Crystal record: Sr4As2HBr (R-3m)

This crystal was derived from Sr4N2HBr (R-3m; itself a constructed crystal) by replacing N by As.

How was it computed?
Our DFT code relaxed the cell in r2SCAN, with our DFT code's soft PAW datasets, plane waves to 500 eV, Gaussian smearing of 0.02 eV. That geometry also served for the hybrid HSE06 (our DFT code). A copy was also relaxed with PBEsol (our DFT code).

Computing times, on virtual CPUs of a shared AMD EPYC server
Method | k-points | One run
r2SCAN (our DFT code) | 7×7×7 | 70 s on 1 CPU
PBEsol (our DFT code) | 7×7×7 | 47 s on 1 CPU
TPSS (VASP) | 7×7×7 | not given
MS1 (VASP) | 7×7×7 | not given
DD-PBE0 (our DFT code) | 4×4×4 | 40 s on 2 CPUs
HSE06 (our DFT code) | 4×4×4 | 35 s on 2 CPUs
One run is the wall time to compute the 8-atom cell from scratch, at fixed geometry with those k-points, plus any analysis of its bands, orbitals and charges, which differs between methods. One run of DD-PBE0 (our DFT code) leaves out the run for its permittivity. Semilocal runs correct the energies, forces and stresses of HSE06 (our DFT code) for a coarse k-mesh, and a single run's time leaves them out.

The formation energy's elemental references include the Br2 molecule. The HSE06 k-mesh is coarse, which can put its gap about 0.05 eV off.

What does the calculation predict?
Property | r2SCAN | HSE06 | PBEsol
Band gap (eV) | 1.81 | 2.14 | 1.40
Formation energy (eV/atom) | −1.439 | n/a | −1.231
Volume per atom (Å³) | 30.34 | n/a | 28.98
Mean static permittivity | 19.5 | n/a | 19.0

In r2SCAN the gap is indirect; the valence edge is mainly As p; the conduction edge is mainly Sr d.

What is known of its stability?
At 0 K, r2SCAN finds no imaginary vibration at the zone centre.

Where are the atoms?
The crystal is trigonal (R-3m). Its primitive cell in JSON:
{"lattice_angstrom": [[-2.265, 3.9231, 0.0], [2.265, 3.9231, 0.0], [-2.265, -1.3077, -13.6566]], "species": ["H", "As", "As", "Br", "Sr", "Sr", "Sr", "Sr"], "fractional": [[0.0, 0.0, 0.0], [0.2574, 0.4852, 0.2278], [0.7426, 0.5148, 0.7722], [0.5, 0.0, 0.5], [0.1145, 0.771, 0.6565], [0.8855, 0.229, 0.3435], [0.371, 0.2581, 0.8871], [0.629, 0.7419, 0.1129]]}